Relaxed structures: P4/nmm LaCuOSe(102) on P4mm BaTiO3(100)

1 cell of LaCuOSe(102) on 3 of BaTiO3(100), with [010] along [001]; the film is strained by +0.1% and −0.1% in the plane and +0.1% along its normal. The learned potential PET-MAD placed the film on the substrate, for up to three pairs of terminations. DFT then relaxed up to 6 Å on each side of the interface, with the rest of the substrate held and the rest of the film rigid, and the same atoms of each slab alone.

The interface (15 Ba, 14 Cu, 14 La, 59 O, 14 Se and 15 Ti atoms), relaxed in r2SCAN+rVV10:
131
Lattice="0 4.0379 0 -11.9285 0 0 0 0 53.76" pbc="T T F"
Ba -11.919 0.02 7.407
Ba -7.943 0.02 7.407
Ba -3.966 0.02 7.407
O -9.947 1.968 7.362
O -5.971 1.968 7.362
O -1.995 1.968 7.362
O -7.961 1.98 9.273
O -3.985 1.98 9.273
O -0.009 1.98 9.273
Ti -9.925 2.074 9.255
Ti -5.949 2.074 9.255
Ti -1.972 2.074 9.255
O -9.943 3.969 9.265
O -5.966 3.969 9.265
O -1.99 3.969 9.265
Ba -11.925 0.014 11.313
Ba -7.949 0.014 11.313
Ba -3.973 0.014 11.313
O -9.943 1.972 11.302
O -5.966 1.972 11.302
O -1.99 1.972 11.302
O -7.952 1.974 13.273
O -3.976 1.974 13.273
O 0 1.974 13.273
Ti -9.94 2.087 13.273
Ti -5.964 2.087 13.273
Ti -1.988 2.087 13.273
O -9.94 3.953 13.273
O -5.964 3.953 13.273
O -1.988 3.953 13.273
Ba -7.952 0.013 15.261
Ba -3.976 0.013 15.261
Ba 0 0.013 15.261
O -9.94 1.974 15.261
O -5.964 1.974 15.261
O -1.988 1.974 15.261
O -7.952 1.974 17.249
O -3.976 1.974 17.249
O 0 1.974 17.249
Ti -9.94 2.087 17.249
Ti -5.964 2.087 17.249
Ti -1.988 2.087 17.249
O -9.94 3.953 17.249
O -5.964 3.953 17.249
O -1.988 3.953 17.249
Ba -7.952 0.013 19.237
Ba -3.976 0.013 19.237
Ba 0 0.013 19.237
O -9.94 1.974 19.237
O -5.964 1.974 19.237
O -1.988 1.974 19.237
O -11.89 1.972 21.214
O -7.926 1.964 21.226
O -3.947 1.968 21.241
Ti -9.976 2.107 21.186
Ti -6.022 2.096 21.236
Ti -2.034 2.095 21.218
O -9.918 3.942 21.217
O -5.957 3.936 21.236
O -1.981 3.944 21.211
Ba -3.959 0.007 23.228
Ba -0.034 0.027 23.221
O -9.932 1.957 23.18
O -6.012 1.958 23.24
O -1.946 1.965 23.206
Ba -7.914 0.017 23.321
Ti -9.975 2.143 25.025
O -9.99 3.924 25.03
O -3.966 1.954 25.097
Ti -5.786 2.067 25.213
Ti -1.946 2.139 25.177
O -2.008 3.903 25.17
O -0.011 1.933 25.271
O -5.87 3.911 25.311
O -8.112 1.938 25.426
O -5.748 1.892 27.142
Cu -11.74 1.823 27.302
Se -2.277 1.846 27.835
La -8.037 1.857 27.889
La -4.816 3.915 27.854
Se -10.647 3.859 28.187
O -7.042 3.89 28.631
Cu -1.135 3.853 28.715
O -8.456 1.868 30.211
Cu -2.561 1.91 30.36
Se -4.995 1.879 30.604
La -10.755 1.871 30.812
La -7.551 3.888 31.028
Se -1.432 3.918 31.201
Cu -3.916 3.903 31.641
O -9.829 3.89 31.67
O -11.219 1.876 33.137
Cu -5.258 1.877 33.14
Se -7.712 1.868 33.627
La -1.562 1.887 33.784
La -10.316 3.89 33.98
Se -4.17 3.899 34.135
Cu -6.629 3.888 34.622
O -0.661 3.898 34.627
Cu -8.005 1.877 36.111
O -2.038 1.876 36.108
Se -10.46 1.868 36.599
La -4.309 1.887 36.756
La -1.135 3.89 36.952
Se -6.918 3.899 37.106
Cu -9.377 3.888 37.594
O -3.409 3.898 37.599
Cu -10.753 1.877 39.083
O -4.785 1.876 39.08
Se -1.279 1.868 39.57
La -7.057 1.887 39.727
La -3.882 3.89 39.923
Se -9.666 3.899 40.078
O -6.156 3.898 40.57
Cu -0.196 3.888 40.565
O -7.556 1.879 42.043
Cu -1.606 1.877 42.068
Se -4.043 1.874 42.516
La -9.842 1.879 42.626
La -6.642 3.899 42.879
Se -0.511 3.897 43.043
O -8.945 3.898 43.499
Cu -2.976 3.89 43.6
O -10.301 1.878 44.98
Cu -4.169 1.874 44.981
Se -6.801 1.876 45.668
La -0.629 1.877 45.676
La -9.424 3.899 45.75
Cu -5.525 3.893 45.907
Se -3.137 3.893 46.066
O -11.645 3.898 46.429

The strained slab of P4/nmm LaCuOSe(102) alone (14 Cu, 14 La, 14 O and 14 Se atoms), relaxed in r2SCAN+rVV10:
56
Lattice="0 4.0379 0 -11.9285 0 0 0 0 33.6" pbc="T T F"
O -5.746 1.869 7.187
Se -2.308 1.87 7.558
Cu -11.864 1.869 7.755
La -7.966 1.868 7.892
La -4.822 3.888 7.944
Se -10.585 3.888 7.991
O -7.081 3.888 8.644
Cu -1.318 3.889 8.659
Cu -2.487 1.873 10.022
O -8.424 1.869 10.145
Se -4.951 1.87 10.603
La -10.747 1.869 10.761
La -7.528 3.887 11.013
Se -1.417 3.892 11.139
O -9.822 3.888 11.607
Cu -3.852 3.888 11.578
O -11.222 1.872 13.083
Cu -5.261 1.873 13.086
Se -7.716 1.864 13.574
La -1.565 1.882 13.731
La -10.319 3.885 13.927
Se -4.174 3.894 14.082
Cu -6.632 3.883 14.569
O -0.664 3.893 14.574
Cu -8.009 1.873 16.058
O -2.041 1.872 16.055
Se -10.463 1.864 16.546
La -4.312 1.882 16.702
La -1.138 3.885 16.899
Se -6.921 3.894 17.053
Cu -9.38 3.883 17.541
O -3.412 3.893 17.545
Cu -10.756 1.873 19.03
O -4.789 1.872 19.026
Se -1.282 1.864 19.517
La -7.06 1.882 19.674
La -3.885 3.885 19.87
Se -9.669 3.894 20.025
O -6.16 3.893 20.517
Cu -0.199 3.883 20.512
O -7.559 1.874 21.99
Cu -1.609 1.873 22.014
Se -4.047 1.869 22.462
La -9.845 1.874 22.573
La -6.645 3.895 22.826
Se -0.515 3.892 22.99
O -8.948 3.893 23.446
Cu -2.979 3.886 23.547
O -10.304 1.874 24.927
Cu -4.172 1.869 24.928
Se -6.804 1.871 25.615
La -0.633 1.872 25.623
La -9.427 3.894 25.697
Cu -5.528 3.888 25.853
Se -3.141 3.888 26.012
O -11.649 3.893 26.376

The interface (15 Ba, 14 Cu, 14 La, 59 O, 14 Se and 15 Ti atoms), relaxed in r2SCAN+rVV10:
131
Lattice="0 4.0379 0 -11.9285 0 0 0 0 53.76" pbc="T T F"
O -11.832 1.929 7.248
O -7.856 1.929 7.248
O -3.88 1.929 7.248
O -9.893 3.887 7.27
O -5.917 3.887 7.27
O -1.941 3.887 7.27
Ti -10.016 2.096 7.381
Ti -6.04 2.096 7.381
Ti -2.064 2.096 7.381
Ba -7.971 0.009 9.181
Ba -3.995 0.009 9.181
Ba -0.019 0.009 9.181
O -9.918 1.966 9.261
O -5.942 1.966 9.261
O -1.965 1.966 9.261
O -11.88 1.962 11.248
O -7.904 1.962 11.248
O -3.928 1.962 11.248
Ti -10.009 2.101 11.266
Ti -6.033 2.101 11.266
Ti -2.057 2.101 11.266
O -9.921 3.935 11.251
O -5.945 3.935 11.251
O -1.969 3.935 11.251
Ba -7.952 0.013 13.234
Ba -3.976 0.013 13.234
Ba 0 0.013 13.234
O -9.94 1.974 13.234
O -5.964 1.974 13.234
O -1.988 1.974 13.234
O -7.952 1.974 15.222
O -3.976 1.974 15.222
O 0 1.974 15.222
Ti -9.94 2.087 15.222
Ti -5.964 2.087 15.222
Ti -1.988 2.087 15.222
O -9.94 3.953 15.222
O -5.964 3.953 15.222
O -1.988 3.953 15.222
Ba -7.952 0.013 17.21
Ba -3.976 0.013 17.21
Ba 0 0.013 17.21
O -9.94 1.974 17.21
O -5.964 1.974 17.21
O -1.988 1.974 17.21
O -7.952 1.974 19.198
O -3.976 1.974 19.198
O 0 1.974 19.198
Ti -9.94 2.087 19.198
Ti -5.964 2.087 19.198
Ti -1.988 2.087 19.198
O -9.94 3.953 19.198
O -5.964 3.953 19.198
O -1.988 3.953 19.198
O -5.979 1.965 21.134
Ba -7.935 0.01 21.169
Ba -3.982 0.009 21.158
Ba -0.005 0.011 21.176
O -9.952 1.979 21.22
O -1.973 1.975 21.183
O -5.968 3.968 23.146
O -8.007 1.975 23.209
O -3.957 1.976 23.153
O -0.003 1.978 23.196
Ti -9.925 2.081 23.204
Ti -5.918 2.067 23.2
Ti -2 2.077 23.198
O -2.003 3.962 23.193
O -9.934 3.959 23.255
O -5.942 1.958 25.003
Ba -0.047 4.037 25.038
Ba -7.903 0.014 25.067
Ba -3.969 0.008 25.157
O -1.993 1.979 25.154
O -9.998 1.978 25.31
Cu -1.88 1.998 27.221
O -7.61 1.983 27.483
La -9.92 1.987 27.864
Se -4.297 1.997 27.938
Se -0.724 4.008 28.217
La -6.776 4.002 28.43
O -9.105 4.004 28.731
Cu -3.121 4.017 28.788
O -10.525 1.985 30.254
Cu -4.566 1.985 30.371
Se -7.046 1.984 30.846
La -0.887 1.985 30.88
La -9.674 4.003 31.105
Se -3.473 4.006 31.312
O -11.921 4.004 31.748
Cu -5.885 4.001 31.804
Cu -7.326 1.987 33.259
O -1.359 1.986 33.256
Se -9.781 1.978 33.746
La -3.63 1.996 33.903
La -0.456 3.999 34.099
Se -6.239 4.008 34.254
Cu -8.697 3.997 34.741
O -2.73 4.007 34.746
Cu -10.074 1.987 36.23
O -4.106 1.986 36.227
Se -0.6 1.978 36.718
La -6.378 1.996 36.875
La -3.203 3.999 37.071
Se -8.986 4.008 37.226
Cu -11.445 3.997 37.713
O -5.477 4.007 37.718
O -6.854 1.986 39.199
Cu -0.893 1.987 39.202
Se -3.347 1.978 39.69
La -9.125 1.996 39.846
La -5.951 3.999 40.042
Se -11.734 4.008 40.197
O -8.225 4.007 40.689
Cu -2.264 3.997 40.685
O -9.625 1.988 42.162
Cu -3.675 1.987 42.187
Se -6.112 1.983 42.635
La -11.91 1.989 42.745
La -8.71 4.009 42.998
Se -2.58 4.006 43.162
O -11.013 4.007 43.618
Cu -5.044 4 43.719
Cu -6.238 1.983 45.101
O -0.441 1.988 45.099
Se -8.87 1.985 45.787
La -2.698 1.986 45.795
La -11.492 4.008 45.87
Cu -7.593 4.002 46.026
Se -5.206 4.002 46.185
O -1.785 4.007 46.548
